Relaxed crystal structures

Mn2Fe3Si (I41/amd), relaxed in r2SCAN:
{"group": "I4_1/amd", "origin": 2, "cell": {"a": 3.659, "c": 21.237}, "sites": [["Mn", "8e", 0, 0.25, 0.2078], ["Fe", "4a", 0, 0.75, 0.125], ["Fe", "8e", 0, 0.25, 0.0459], ["Si", "4b", 0, 0.25, 0.375]]}

Mn2Fe3Pb (I41/amd), relaxed in r2SCAN:
{"group": "I4_1/amd", "origin": 2, "cell": {"a": 4.175, "c": 20.543}, "sites": [["Mn", "8e", 0, 0.25, 0.211], ["Fe", "4a", 0, 0.75, 0.125], ["Fe", "8e", 0, 0.25, 0.0355], ["Pb", "4b", 0, 0.25, 0.375]]}

Tc2Fe3Si (I41/amd), relaxed in r2SCAN:
{"group": "I4_1/amd", "origin": 2, "cell": {"a": 4.054, "c": 18.324}, "sites": [["Tc", "8e", 0, 0.25, 0.2066], ["Fe", "4a", 0, 0.75, 0.125], ["Fe", "8e", 0, 0.25, 0.0425], ["Si", "4b", 0, 0.25, 0.375]]}

V2Fe3Si (I41/amd), relaxed in r2SCAN:
{"group": "I4_1/amd", "origin": 2, "cell": {"a": 4.152, "c": 16.666}, "sites": [["V", "8e", 0, 0.25, 0.2114], ["Fe", "4a", 0, 0.75, 0.125], ["Fe", "8e", 0, 0.25, 0.0417], ["Si", "4b", 0, 0.25, 0.375]]}
